Relaxed structures from a DFT study of interstitial C near the interface of SiO2 on 4H-SiC(11-20)

They can include metastable forms and reference structures, such as a clean host or a free molecule. Learned potentials proposed many of the starting structures, and made any amorphous part.

A periodic cell (C81H4O57Si106, net moment 2 μB), relaxed in r2SCAN:
248
Lattice="10.6618 0 0 0 10.0772 0 0.455 0.5969 26.1351" pbc="T T T"
C 8.118 2.141 0.499
Si 2.822 0.184 0.567
C 2.837 2.108 0.554
C 4.568 7.107 0.639
Si 6.36 7.652 0.643
C 6.439 9.546 0.59
Si 8.138 0.238 0.687
Si 1.034 2.663 0.748
Si 6.346 2.754 0.744
Si 4.585 5.219 0.694
C 10.065 7.249 0.724
C 1.104 9.541 0.724
C 0.948 4.559 0.76
C 6.351 4.625 0.793
Si 9.935 5.38 0.766
Si 1.191 7.697 0.87
Si 5.47 0.18 2.125
Si 9.035 2.757 2.114
C 3.698 9.645 2.123
Si 0.143 0.199 2.194
C 0.133 2.083 2.239
C 5.477 2.068 2.232
Si 3.714 2.702 2.15
C 3.7 4.586 2.216
C 9.04 4.648 2.249
C 7.284 7.135 2.205
Si 3.736 7.743 2.228
Si 9.061 7.798 2.216
C 9.034 9.685 2.201
Si 1.926 5.192 2.271
Si 7.262 5.252 2.288
C 1.998 7.062 2.356
Si 2.824 0.197 3.656
Si 8.153 0.222 3.731
C 2.811 2.092 3.696
C 8.147 2.116 3.698
Si 6.393 7.764 3.748
C 1.053 9.636 3.729
C 6.383 9.647 3.688
Si 1.027 2.706 3.77
Si 6.365 2.711 3.76
C 1.029 4.588 3.802
C 6.361 4.602 3.794
Si 4.593 5.24 3.76
Si 9.921 5.239 3.791
C 4.624 7.135 3.765
C 9.927 7.14 3.77
Si 1.05 7.746 3.809
Si 5.495 0.198 5.242
Si 3.698 2.742 5.245
C 3.711 9.642 5.163
Si 0.161 0.185 5.281
C 0.138 2.075 5.297
C 5.476 2.095 5.3
Si 9.032 2.719 5.269
C 3.701 4.621 5.295
C 9.025 4.608 5.316
Si 1.917 5.227 5.33
Si 7.25 5.243 5.318
C 1.926 7.123 5.342
C 7.255 7.135 5.301
Si 3.701 7.756 5.305
Si 9.035 7.756 5.306
C 9.06 9.644 5.264
Si 2.786 0.302 6.606
Si 8.195 0.189 6.802
C 8.155 2.087 6.817
C 2.773 2.161 6.753
Si 1.002 2.72 6.834
Si 6.385 2.737 6.83
Si 6.363 7.753 6.849
C 1.063 9.636 6.848
C 6.451 9.638 6.761
C 1.006 4.587 6.855
C 6.364 4.616 6.851
Si 4.578 5.214 6.857
Si 9.905 5.232 6.859
C 4.566 7.134 6.877
C 9.914 7.131 6.852
Si 1.043 7.733 6.877
C 3.952 10.041 7.904
Si 5.66 0.293 8.286
C 10.802 2.072 8.399
C 5.54 2.152 8.385
Si 3.693 2.623 8.359
Si 9.023 2.694 8.384
C 3.682 4.543 8.403
C 9.019 4.584 8.394
Si 1.881 5.149 8.415
Si 7.244 5.218 8.403
C 1.846 7.016 8.422
C 7.243 7.114 8.388
Si 9.021 7.737 8.395
C 9.028 9.628 8.38
Si 0.149 10.257 8.407
Si 3.637 7.507 8.485
C 3.416 9.234 8.877
C 2.783 2.002 9.923
C 8.134 2.058 9.934
Si 9.9 5.196 9.941
C 9.889 7.09 9.944
Si 6.341 7.717 9.923
C 6.313 9.621 9.901
Si 8.119 10.24 9.933
Si 1.006 2.664 9.969
Si 6.371 2.704 9.956
C 1.012 4.543 9.969
C 6.373 4.571 9.954
Si 4.586 5.137 9.969
C 4.598 7 9.985
Si 0.993 7.704 9.963
C 0.909 9.603 10.013
Si 2.66 10.201 10.167
C 5.44 2.058 11.489
C 10.758 2.063 11.54
Si 3.655 2.647 11.463
Si 8.994 2.682 11.486
C 3.677 4.522 11.496
C 9.019 4.57 11.478
Si 1.915 5.185 11.501
Si 7.243 5.206 11.489
C 1.908 7.084 11.49
C 7.252 7.103 11.465
Si 3.688 7.681 11.489
Si 9.02 7.723 11.487
C 8.952 9.608 11.495
Si 5.413 10.245 11.477
Si 10.713 10.243 11.537
C 3.654 9.577 11.615
C 2.718 2.012 12.955
C 8.067 2.034 13.017
C 6.362 4.557 13.042
Si 4.579 5.136 13.04
Si 9.933 5.217 12.996
C 4.625 7.012 12.958
C 9.93 7.1 13.029
Si 1.049 7.727 13.047
Si 6.357 7.726 12.983
C 6.271 9.617 13.019
Si 8.045 10.213 13.027
Si 1.002 2.707 13.094
Si 6.315 2.674 13.06
C 1.064 4.605 13.077
C 0.963 9.603 13.06
Si 2.733 10.214 13.111
Si 3.551 2.579 14.476
Si 8.954 2.717 14.468
C 9.019 4.596 14.504
Si 7.269 5.285 14.521
C 7.242 7.143 14.524
Si 3.835 7.663 14.457
C 8.958 9.543 14.508
C 5.34 2.024 14.593
C 10.698 2.019 14.617
C 3.705 4.479 14.622
Si 1.972 5.308 14.631
C 2.049 7.189 14.572
Si 8.998 7.687 14.556
C 3.684 9.507 14.589
Si 5.421 10.205 14.624
Si 10.666 10.2 14.558
H 8.461 9.912 15.412
H 2.856 2.056 15.668
O 4.748 7.232 15.782
O 5.451 2.68 15.908
O 0.938 5.032 15.856
O 6.422 4.988 15.886
Si 9.994 5.297 15.944
O 9.682 6.908 15.88
O 3.061 9.412 15.931
O 6.188 9.444 15.868
O 0.55 9.455 15.905
O 8.425 2.325 15.989
O 0.314 2.416 16.024
Si 4.97 4.274 16.017
Si 6.283 7.795 16.002
Si 1.753 8.373 16.016
Si 9.657 2.789 16.97
O 9.574 4.409 17.248
O 4.334 4.615 17.448
O 1.596 7.55 17.386
O 6.948 7.458 17.448
O 9.66 2.039 18.365
Si 7.167 8.113 18.927
Si 4.545 4.279 19.006
Si 1.712 7.778 18.977
O 8.606 8.875 18.976
O 5.852 9.041 19.138
O 3.295 8.027 19.206
O 3.998 2.809 19.301
O 6.117 4.326 19.359
O 0.63 8.924 19.372
O 3.713 10.423 19.62
Si 4.401 9.008 19.845
Si 9.302 2.098 19.936
O 3.742 5.321 19.916
O 1.386 6.473 19.885
Si 9.828 9.203 20.012
Si 3.297 1.733 20.248
O 1.704 1.976 20.247
O 7.751 2.441 20.17
O 7.205 7.084 20.165
O 9.674 0.65 20.499
Si 6.87 3.697 20.649
O 10.163 3.196 20.744
Si 2.462 5.693 20.823
Si 0.989 2.961 21.311
O 7.749 4.857 21.332
O 1.749 4.38 21.414
O 9.719 8.373 21.384
O 4.595 8.625 21.402
Si 7.183 6.34 21.601
O 5.787 3.26 21.742
O 3.712 1.772 21.807
O 3.02 6.595 22.052
O 5.661 6.337 22.165
Si 4.418 7.353 22.385
Si 4.999 2.211 22.659
O 1.016 2.283 22.791
O 8.108 6.993 22.754
Si 8.99 8.346 22.818
O 5.916 0.934 22.963
O 8.002 9.583 23.117
Si 7.207 0.676 23.9
O 8.09 2.043 23.905
O 4.44 7.892 23.902
O 4.545 2.911 24.029
O 10.055 3.792 24.027
O 10.143 8.281 23.958
Si 0.869 3.144 24.15
O 2.233 4.038 24.317
O 7.607 4.582 24.417
Si 8.657 3.321 24.723
Si 3.648 3.693 25.101
O 7.47 7.444 25.45
Si 3.979 8.372 25.359
Si 10.318 8.998 25.388
O 3.877 10.012 25.423
O 6.49 10.489 25.358
O 4.331 5.121 25.508
Si 7.785 5.819 25.483
O 0.985 9.972 25.499
O 9.169 10.139 25.5
O 0.769 2.473 25.624
H 6.03 2.91 25.718
O 9.395 5.675 25.661
O 2.492 7.762 25.69
H 1.93 5.554 26.026

A periodic cell (C81H4O57Si106, charge -1, net moment 1 μB), relaxed in r2SCAN:
248
Lattice="10.6618 0 0 0 10.0772 0 0.455 0.5969 26.1351" pbc="T T T"
C 8.128 2.1 0.5
Si 2.832 0.138 0.575
C 2.845 2.062 0.563
C 4.578 7.061 0.627
Si 6.371 7.608 0.64
C 6.447 9.504 0.587
Si 8.147 0.195 0.69
Si 4.595 5.172 0.698
C 10.075 7.205 0.718
C 1.113 9.498 0.726
Si 1.043 2.619 0.76
Si 6.354 2.709 0.75
C 0.956 4.514 0.763
C 6.361 4.58 0.794
Si 9.944 5.336 0.771
Si 1.2 7.653 0.868
Si 5.478 0.132 2.133
Si 9.045 2.714 2.126
C 3.707 9.598 2.123
Si 0.153 0.154 2.203
C 0.144 2.039 2.247
C 5.488 2.021 2.233
Si 3.722 2.651 2.168
C 3.708 4.533 2.215
C 7.297 7.09 2.194
Si 3.748 7.694 2.22
Si 9.072 7.756 2.217
C 9.043 9.643 2.199
C 9.051 4.605 2.251
Si 1.936 5.146 2.277
Si 7.272 5.207 2.292
C 2.009 7.017 2.349
Si 2.835 0.143 3.67
Si 8.16 0.178 3.738
C 2.82 2.035 3.713
C 8.161 2.073 3.702
C 4.64 7.07 3.735
Si 6.406 7.716 3.743
C 1.06 9.593 3.733
C 6.391 9.599 3.687
Si 1.042 2.663 3.784
Si 6.375 2.663 3.769
C 1.041 4.546 3.803
C 6.373 4.553 3.793
Si 4.6 5.173 3.766
Si 9.935 5.2 3.795
C 9.942 7.101 3.763
Si 1.063 7.705 3.809
C 3.726 9.578 5.155
Si 5.508 0.145 5.264
Si 0.167 0.157 5.291
C 0.16 2.047 5.314
C 5.492 2.043 5.296
Si 3.707 2.647 5.288
Si 9.049 2.683 5.282
C 3.699 4.532 5.294
C 9.042 4.571 5.317
Si 1.932 5.182 5.337
Si 7.264 5.202 5.321
C 1.94 7.083 5.338
C 7.282 7.094 5.283
Si 3.729 7.691 5.272
Si 9.049 7.727 5.301
C 9.064 9.616 5.266
Si 2.826 10.185 6.683
Si 8.179 0.166 6.811
C 2.816 2.006 6.829
C 8.166 2.062 6.82
Si 6.39 2.687 6.835
C 6.383 4.564 6.843
Si 4.596 5.139 6.838
C 4.626 7.005 6.772
C 9.922 7.102 6.849
Si 6.378 7.73 6.821
C 1.034 9.609 6.848
C 6.445 9.615 6.783
Si 1.046 2.666 6.87
C 1.035 4.559 6.87
Si 9.92 5.204 6.861
Si 1.041 7.721 6.87
C 3.881 9.378 7.908
Si 3.715 7.622 8.281
C 5.521 2.093 8.355
C 10.799 2.083 8.425
Si 3.683 2.558 8.441
Si 9.017 2.694 8.387
C 3.684 4.529 8.398
C 9.018 4.586 8.394
Si 1.913 5.193 8.416
Si 7.239 5.214 8.39
C 1.908 7.095 8.41
C 7.245 7.109 8.375
Si 9.02 7.745 8.385
C 9.032 9.632 8.382
Si 0.15 10.267 8.411
Si 5.476 10.264 8.358
C 3.733 10.237 9.029
C 8.115 2.078 9.935
Si 6.333 2.699 9.925
C 6.346 4.593 9.939
Si 4.562 5.212 9.931
Si 9.886 5.246 9.931
C 4.559 7.126 9.899
C 9.898 7.135 9.934
Si 6.345 7.748 9.905
Si 1.02 7.752 9.95
C 6.346 9.619 9.927
Si 8.109 10.253 9.924
Si 0.952 2.761 10.001
C 0.988 4.628 9.964
C 0.929 9.642 10.013
C 2.686 2.199 10.056
Si 2.599 0.329 10.288
Si 5.384 10.279 11.45
C 5.405 2.098 11.484
Si 8.964 2.716 11.484
Si 3.634 2.751 11.515
C 3.679 4.62 11.503
C 9.004 4.607 11.472
Si 1.904 5.245 11.499
Si 7.226 5.232 11.474
C 1.898 7.135 11.489
C 7.245 7.125 11.454
Si 3.667 7.752 11.451
Si 9.013 7.761 11.472
C 8.95 9.643 11.498
Si 10.702 10.283 11.534
C 10.724 2.11 11.56
C 3.621 9.63 11.656
C 4.618 7.08 12.931
C 2.701 2.071 13.002
C 8.043 2.075 13.021
Si 6.29 2.711 13.048
C 6.348 4.597 13.039
Si 4.575 5.209 13.034
Si 9.92 5.259 12.985
C 9.922 7.141 13.022
Si 1.039 7.778 13.038
Si 6.351 7.777 12.962
C 6.257 9.665 13.015
Si 8.031 10.253 13.019
Si 0.982 2.755 13.103
C 1.052 4.653 13.076
C 0.949 9.654 13.069
Si 2.72 10.266 13.145
Si 3.827 7.717 14.435
Si 3.54 2.636 14.506
Si 8.932 2.759 14.466
C 9.008 4.638 14.499
Si 7.26 5.33 14.508
C 7.234 7.187 14.509
Si 8.988 7.73 14.543
C 8.945 9.586 14.509
C 5.326 2.07 14.593
C 10.675 2.063 14.623
C 3.701 4.541 14.626
Si 1.962 5.358 14.624
C 2.042 7.238 14.564
C 3.672 9.556 14.615
Si 5.413 10.248 14.62
Si 10.65 10.243 14.56
H 8.441 9.947 15.412
H 2.871 2.14 15.726
O 4.741 7.271 15.76
O 5.465 2.74 15.902
O 6.421 5.049 15.887
O 0.928 5.079 15.853
Si 9.983 5.341 15.934
O 9.669 6.952 15.874
O 0.549 9.499 15.907
O 6.18 9.484 15.87
O 8.406 2.376 15.995
O 0.297 2.458 16.033
Si 4.972 4.33 16.009
Si 6.275 7.835 15.981
Si 1.75 8.413 16.011
O 3.066 9.441 15.965
Si 9.641 2.838 16.968
O 9.566 4.458 17.248
O 6.934 7.491 17.434
O 1.591 7.572 17.376
O 4.342 4.646 17.454
O 9.644 2.086 18.366
Si 7.166 8.125 18.914
Si 4.549 4.265 18.998
Si 1.72 7.77 18.965
O 8.611 8.877 18.973
O 3.309 7.998 19.202
O 5.856 9.057 19.154
O 4.018 2.782 19.27
O 6.118 4.31 19.364
O 0.644 8.917 19.378
O 3.674 10.4 19.605
Si 4.395 9.003 19.84
Si 9.301 2.103 19.937
O 3.735 5.277 19.932
O 1.391 6.458 19.866
Si 9.838 9.2 20.005
O 7.208 7.078 20.14
Si 3.3 1.726 20.228
O 1.712 2.002 20.236
O 7.747 2.424 20.192
O 9.692 0.651 20.478
Si 6.868 3.686 20.657
O 10.159 3.19 20.763
Si 2.455 5.683 20.821
Si 0.989 2.96 21.32
O 7.75 4.853 21.321
O 1.728 4.389 21.434
O 9.727 8.373 21.378
O 4.583 8.63 21.401
Si 7.183 6.337 21.578
O 3.73 1.754 21.783
O 5.789 3.257 21.757
O 3.017 6.597 22.039
O 5.659 6.336 22.133
Si 4.417 7.349 22.374
Si 5.005 2.187 22.657
O 8.111 6.984 22.73
O 1.032 2.26 22.788
Si 8.998 8.33 22.812
O 5.928 0.913 22.953
O 8.009 9.565 23.107
Si 7.214 0.651 23.901
O 8.1 2.014 23.903
O 4.447 7.868 23.894
O 4.539 2.861 24.032
O 10.066 3.752 24.029
O 10.149 8.253 23.951
Si 0.88 3.108 24.159
O 2.244 4.001 24.323
O 7.62 4.547 24.413
Si 8.668 3.287 24.733
Si 3.655 3.647 25.115
O 7.479 7.4 25.441
Si 3.988 8.333 25.36
Si 10.326 8.959 25.39
O 3.885 9.973 25.423
O 6.498 10.453 25.353
O 4.344 5.076 25.506
Si 7.794 5.776 25.49
O 0.991 9.934 25.498
O 9.175 10.099 25.496
O 0.779 2.432 25.628
H 6.043 2.87 25.716
O 9.404 5.63 25.664
O 2.5 7.722 25.681
H 1.939 5.51 26.029

A periodic cell (C81H4O57Si106, charge -2), relaxed in r2SCAN:
248
Lattice="10.6618 0 0 0 10.0772 0 0.455 0.5969 26.1351" pbc="T T T"
C 8.106 2.123 0.507
Si 2.809 0.161 0.624
C 2.825 2.086 0.575
C 6.423 9.528 0.61
Si 8.123 0.217 0.707
Si 4.574 5.195 0.723
C 4.556 7.085 0.656
C 10.052 7.23 0.73
Si 6.348 7.632 0.664
C 1.089 9.521 0.745
Si 1.022 2.643 0.773
Si 6.331 2.731 0.77
C 0.937 4.539 0.771
C 6.34 4.604 0.808
Si 9.923 5.359 0.784
Si 1.178 7.677 0.891
Si 9.023 2.738 2.138
Si 0.133 0.178 2.223
Si 5.449 0.157 2.17
C 5.463 2.046 2.248
Si 3.7 2.674 2.188
C 3.688 4.559 2.233
C 7.272 7.117 2.214
Si 9.049 7.781 2.235
C 3.68 9.623 2.185
C 9.018 9.668 2.21
C 0.122 2.063 2.252
C 9.03 4.63 2.259
Si 1.917 5.17 2.293
Si 7.249 5.233 2.311
Si 3.723 7.72 2.261
C 1.986 7.04 2.366
Si 8.118 0.204 3.748
C 2.806 2.061 3.721
C 8.128 2.098 3.701
C 1.042 9.616 3.743
C 6.349 9.633 3.721
Si 2.815 0.167 3.761
Si 1.026 2.684 3.794
Si 6.345 2.687 3.791
C 1.024 4.568 3.811
C 6.349 4.58 3.803
Si 4.578 5.208 3.794
Si 9.919 5.223 3.806
C 4.612 7.104 3.774
C 9.922 7.122 3.772
Si 1.044 7.729 3.832
Si 6.373 7.752 3.769
C 9.033 9.631 5.243
Si 0.126 0.174 5.283
Si 5.465 0.182 5.34
C 0.123 2.063 5.291
C 5.473 2.079 5.332
Si 3.671 2.687 5.311
Si 9.037 2.705 5.27
C 3.689 4.58 5.315
C 9.021 4.594 5.315
Si 7.248 5.238 5.323
C 7.254 7.121 5.292
Si 3.699 7.731 5.333
Si 9.023 7.749 5.31
C 3.695 9.602 5.295
Si 1.914 5.204 5.354
C 1.919 7.101 5.352
Si 2.787 0.173 6.848
Si 8.202 0.175 6.8
C 2.713 2.083 6.761
C 8.184 2.075 6.804
Si 1 2.698 6.845
Si 6.429 2.755 6.835
C 6.377 4.624 6.841
C 9.893 7.113 6.848
C 0.955 9.62 6.803
C 6.482 9.605 6.787
C 0.998 4.573 6.863
Si 4.571 5.183 6.887
Si 9.905 5.221 6.864
C 4.587 7.1 6.855
Si 1.015 7.737 6.88
Si 6.366 7.736 6.851
C 4.132 0.4 8.19
Si 5.822 0.329 8.347
C 10.794 2.064 8.407
C 5.716 2.216 8.393
Si 3.767 2.283 8.356
Si 9.031 2.686 8.387
C 3.696 4.507 8.395
C 9.018 4.577 8.396
Si 1.923 5.135 8.41
Si 7.247 5.219 8.4
C 1.846 7.014 8.411
C 7.25 7.108 8.385
Si 3.611 7.637 8.394
Si 9.016 7.739 8.391
C 3.19 9.372 8.441
C 9.021 9.626 8.385
Si 10.792 10.241 8.39
Si 4.574 5.167 9.906
Si 9.909 5.201 9.93
C 4.591 7.072 9.91
C 9.89 7.092 9.938
Si 0.999 7.711 9.938
Si 6.356 7.731 9.909
C 6.417 9.614 9.944
C 2.734 2.004 9.954
C 8.171 2.068 9.96
Si 1.01 2.672 9.965
Si 6.419 2.748 9.96
C 1.011 4.551 9.963
C 6.381 4.614 9.966
C 0.891 9.597 10.005
Si 2.663 10.182 9.966
Si 8.168 10.246 9.954
Si 3.653 2.657 11.42
Si 3.698 7.703 11.418
Si 5.434 10.26 11.423
C 5.45 2.075 11.472
Si 9.017 2.692 11.491
C 3.688 4.543 11.468
C 9.03 4.581 11.481
Si 1.925 5.194 11.477
Si 7.256 5.228 11.483
C 1.917 7.092 11.471
C 7.268 7.115 11.463
Si 9.035 7.736 11.474
C 3.672 9.589 11.463
C 8.99 9.616 11.514
Si 10.74 10.25 11.522
C 10.766 2.071 11.553
C 2.739 2.024 12.941
C 4.636 7.027 12.912
C 8.071 2.046 13.021
Si 6.317 2.683 13.037
C 6.37 4.568 13.038
Si 4.587 5.15 12.999
Si 9.948 5.228 12.982
C 9.947 7.109 13.025
Si 1.068 7.738 13.016
Si 6.366 7.745 12.956
C 0.997 9.613 13.046
C 6.28 9.634 12.997
Si 2.767 10.223 12.996
Si 8.058 10.224 13.012
Si 1.021 2.714 13.077
C 1.078 4.614 13.069
Si 3.849 7.672 14.403
Si 3.561 2.588 14.453
Si 8.964 2.727 14.457
C 9.028 4.608 14.5
Si 7.275 5.3 14.506
C 2.066 7.199 14.549
C 7.252 7.161 14.512
Si 9.011 7.702 14.539
C 3.714 9.513 14.498
C 8.975 9.557 14.497
Si 10.69 10.21 14.534
C 5.347 2.036 14.579
C 10.711 2.032 14.609
C 3.718 4.494 14.604
Si 1.984 5.319 14.607
Si 5.435 10.219 14.582
H 8.491 9.928 15.407
H 2.878 2.092 15.666
O 0.953 5.056 15.847
O 4.747 7.26 15.756
O 3.042 9.477 15.826
O 5.482 2.7 15.893
O 6.429 5.018 15.885
Si 10.007 5.313 15.925
O 9.685 6.923 15.879
O 0.543 9.459 15.901
O 6.186 9.466 15.852
O 8.441 2.342 15.991
O 0.333 2.424 16.026
Si 4.983 4.287 15.987
Si 6.284 7.818 15.97
Si 1.772 8.402 15.961
Si 9.677 2.81 16.955
O 9.6 4.428 17.244
O 4.352 4.615 17.435
O 6.927 7.489 17.441
O 1.654 7.599 17.359
O 9.668 2.068 18.362
Si 1.732 7.79 18.948
Si 7.162 8.126 18.916
Si 4.557 4.277 18.985
O 8.608 8.877 18.982
O 3.312 8.028 19.227
O 5.861 9.069 19.163
O 4.009 2.808 19.297
O 6.124 4.317 19.361
O 0.637 8.919 19.366
O 3.699 10.426 19.625
O 1.402 6.472 19.844
Si 9.313 2.112 19.928
O 3.754 5.314 19.907
Si 4.407 9.022 19.861
Si 9.837 9.208 20.007
O 7.195 7.085 20.149
O 7.761 2.445 20.183
Si 3.302 1.743 20.25
O 1.712 1.996 20.252
O 9.692 0.66 20.482
O 10.168 3.207 20.748
Si 6.872 3.697 20.657
Si 2.471 5.704 20.8
Si 0.993 2.978 21.318
O 7.741 4.868 21.332
O 1.75 4.401 21.405
O 9.729 8.392 21.388
O 4.596 8.649 21.421
Si 7.176 6.353 21.592
O 3.722 1.776 21.806
O 5.792 3.259 21.752
O 3.02 6.615 22.027
O 5.656 6.357 22.162
Si 4.412 7.37 22.397
Si 5.003 2.211 22.676
O 8.11 7.006 22.734
O 1.021 2.296 22.793
Si 8.992 8.357 22.823
O 5.917 0.933 22.974
O 7.997 9.589 23.111
Si 7.207 0.672 23.923
O 8.086 2.04 23.911
O 4.416 7.896 23.913
O 4.534 2.906 24.037
O 10.047 3.777 24.034
O 10.139 8.285 23.962
Si 0.865 3.14 24.169
O 2.233 4.026 24.326
O 7.602 4.573 24.424
Si 8.65 3.312 24.751
Si 3.641 3.672 25.133
Si 3.969 8.356 25.392
Si 10.306 8.986 25.41
O 6.482 10.477 25.368
O 4.324 5.103 25.523
Si 7.772 5.8 25.509
O 7.452 7.424 25.456
O 0.969 9.964 25.514
O 3.877 9.996 25.472
O 9.146 10.121 25.505
O 0.763 2.46 25.632
H 6.022 2.897 25.733
O 9.384 5.656 25.672
O 2.476 7.751 25.696
H 1.92 5.536 26.039

A periodic cell (C81H4O57Si106, charge +2), relaxed in HSE06:
248
Lattice="10.6618 0 0 0 10.0772 0 0.455 0.5969 26.1351" pbc="T T T"
C 8.114 2.124 0.523
Si 2.809 0.165 0.582
C 2.836 2.086 0.573
Si 6.352 7.631 0.65
C 6.429 9.53 0.594
Si 8.129 0.223 0.699
Si 1.034 2.646 0.749
Si 4.583 5.199 0.705
C 4.561 7.086 0.652
C 10.061 7.231 0.739
C 1.091 9.523 0.733
Si 6.343 2.738 0.752
C 0.944 4.542 0.776
C 6.346 4.607 0.815
Si 9.932 5.364 0.777
Si 1.184 7.68 0.878
Si 5.465 0.161 2.126
Si 9.03 2.74 2.116
Si 0.133 0.183 2.193
C 5.471 2.047 2.247
Si 3.71 2.681 2.154
C 3.694 4.564 2.233
C 7.28 7.119 2.218
Si 3.729 7.72 2.226
Si 9.056 7.782 2.218
C 3.691 9.624 2.153
C 9.026 9.668 2.219
C 0.129 2.066 2.25
C 9.036 4.63 2.265
Si 1.921 5.172 2.273
Si 7.26 5.236 2.293
C 1.994 7.042 2.369
Si 2.81 0.181 3.66
Si 8.142 0.209 3.73
C 2.804 2.071 3.72
C 8.143 2.1 3.712
Si 6.39 7.743 3.746
C 1.043 9.62 3.743
C 6.373 9.628 3.702
Si 1.019 2.692 3.769
Si 6.363 2.697 3.755
C 1.024 4.571 3.812
C 6.357 4.585 3.806
Si 4.59 5.215 3.756
Si 9.918 5.223 3.791
C 4.621 7.113 3.771
C 9.923 7.124 3.779
Si 1.041 7.727 3.803
Si 5.493 0.19 5.234
Si 3.702 2.72 5.244
C 3.711 9.618 5.205
Si 0.134 0.177 5.266
C 0.133 2.065 5.312
C 5.472 2.078 5.307
Si 9.023 2.708 5.269
C 3.694 4.596 5.304
C 9.024 4.593 5.325
Si 1.913 5.211 5.323
Si 7.251 5.223 5.315
C 1.925 7.107 5.344
C 7.255 7.117 5.307
Si 3.696 7.722 5.285
Si 9.032 7.738 5.301
C 9.037 9.628 5.276
Si 2.714 0.293 6.553
Si 8.19 0.184 6.806
C 2.786 2.122 6.798
C 8.141 2.076 6.828
Si 0.99 2.71 6.845
Si 6.374 2.721 6.821
Si 4.588 5.189 6.835
Si 6.378 7.725 6.842
C 1.041 9.626 6.845
C 6.416 9.62 6.779
C 1.013 4.582 6.861
C 6.364 4.596 6.86
Si 9.902 5.221 6.855
C 4.58 7.111 6.855
C 9.915 7.12 6.854
Si 1.029 7.722 6.853
C 3.941 9.941 7.922
Si 5.74 0.29 8.321
C 5.495 2.119 8.39
C 10.794 2.074 8.405
Si 3.68 2.676 8.376
Si 9.013 2.697 8.385
C 3.685 4.573 8.401
C 9.021 4.583 8.394
Si 1.876 5.156 8.411
Si 7.249 5.212 8.4
C 1.864 7.055 8.412
C 7.251 7.109 8.385
Si 3.665 7.398 8.434
Si 9.03 7.731 8.391
C 9.025 9.625 8.38
Si 10.795 10.267 8.394
C 3.427 9.255 8.841
C 2.781 2.037 9.921
C 8.126 2.064 9.93
C 6.371 4.577 9.946
Si 9.9 5.204 9.938
C 9.903 7.099 9.934
Si 6.375 7.716 9.923
C 6.334 9.621 9.91
Si 8.143 10.25 9.937
Si 0.99 2.687 9.97
Si 6.364 2.705 9.968
C 1.017 4.565 9.961
Si 4.595 5.151 9.971
C 4.606 7.047 9.961
Si 1.001 7.705 9.968
C 0.941 9.609 9.976
Si 2.633 10.28 10.214
C 5.441 2.07 11.487
C 10.762 2.075 11.529
Si 3.666 2.677 11.473
Si 8.994 2.693 11.486
C 3.686 4.549 11.486
C 9.026 4.579 11.469
Si 1.918 5.199 11.503
Si 7.252 5.21 11.491
C 1.918 7.097 11.479
C 7.266 7.108 11.455
Si 3.692 7.687 11.487
Si 9.036 7.726 11.485
C 8.974 9.614 11.48
Si 5.438 10.264 11.482
Si 10.726 10.258 11.533
C 3.675 9.589 11.559
C 2.724 2.028 12.936
C 4.64 7.026 12.934
C 8.076 2.045 13.007
C 6.371 4.568 13.03
Si 4.591 5.149 13.043
Si 9.942 5.228 12.992
C 9.944 7.111 13.015
Si 1.06 7.737 13.047
Si 6.372 7.736 12.981
C 0.98 9.616 13.035
C 6.285 9.628 13.002
Si 8.061 10.226 13.021
Si 1.004 2.723 13.093
Si 6.326 2.687 13.063
C 1.072 4.618 13.065
Si 2.744 10.232 13.092
Si 3.849 7.676 14.442
Si 3.563 2.595 14.467
Si 8.968 2.732 14.464
C 9.027 4.609 14.489
Si 7.279 5.298 14.516
C 7.252 7.157 14.513
Si 9.009 7.696 14.549
C 8.971 9.553 14.489
Si 10.677 10.217 14.546
C 5.35 2.04 14.582
C 10.712 2.036 14.612
C 3.714 4.493 14.608
Si 1.985 5.324 14.624
C 2.066 7.204 14.554
C 3.698 9.52 14.558
Si 5.432 10.221 14.613
H 8.477 9.925 15.395
H 2.859 2.064 15.65
O 0.948 5.049 15.835
O 4.76 7.254 15.754
O 6.202 9.459 15.839
O 5.453 2.686 15.876
O 6.423 4.996 15.865
Si 10.006 5.309 15.936
O 9.696 6.918 15.856
O 3.064 9.443 15.864
O 0.562 9.462 15.875
O 8.445 2.336 15.974
O 0.321 2.438 15.99
Si 4.98 4.278 16.02
Si 6.292 7.814 16.002
Si 1.769 8.391 16.008
Si 9.674 2.802 16.963
O 9.585 4.42 17.225
O 4.34 4.604 17.44
O 6.948 7.483 17.438
O 1.626 7.582 17.374
O 9.689 2.059 18.351
Si 7.154 8.124 18.934
Si 4.532 4.273 19.009
Si 1.703 7.788 18.98
O 8.589 8.882 18.978
O 5.83 9.035 19.135
O 3.28 8.032 19.225
O 4.009 2.796 19.285
O 0.605 8.92 19.35
O 6.097 4.343 19.371
O 3.695 10.424 19.623
Si 9.307 2.113 19.921
O 3.7 5.305 19.895
O 1.368 6.477 19.868
Si 4.386 9.015 19.858
Si 9.816 9.212 20.007
O 7.758 2.471 20.124
Si 3.3 1.739 20.249
O 7.196 7.087 20.157
O 1.714 2.007 20.254
O 9.665 0.661 20.473
Si 6.873 3.706 20.642
O 10.162 3.199 20.744
Si 2.439 5.702 20.814
Si 0.986 2.98 21.314
O 7.74 4.868 21.33
O 1.723 4.406 21.433
O 9.716 8.402 21.39
O 4.586 8.64 21.413
Si 7.175 6.349 21.594
O 3.726 1.782 21.803
O 5.818 3.241 21.75
O 3.015 6.606 22.031
O 5.657 6.354 22.163
Si 4.408 7.359 22.377
Si 5.008 2.209 22.66
O 8.104 7.002 22.745
O 1.014 2.297 22.795
Si 8.988 8.348 22.818
O 5.91 0.93 22.994
O 8.002 9.577 23.15
Si 7.202 0.666 23.918
O 8.092 2.023 23.947
O 4.417 7.878 23.907
O 4.546 2.906 24.035
O 10.137 8.272 23.967
O 10.053 3.78 24.063
Si 0.866 3.133 24.16
O 2.226 4.025 24.357
O 7.6 4.558 24.45
Si 8.657 3.306 24.741
Si 3.65 3.675 25.105
Si 3.968 8.351 25.361
Si 10.314 8.98 25.393
O 6.492 10.478 25.386
O 4.327 5.096 25.537
Si 7.782 5.798 25.5
O 7.462 7.418 25.474
O 0.984 9.948 25.53
O 3.877 9.987 25.46
O 9.171 10.117 25.532
O 0.77 2.452 25.636
H 6.019 2.888 25.733
O 9.387 5.654 25.688
O 2.487 7.741 25.712
H 1.923 5.536 26.038
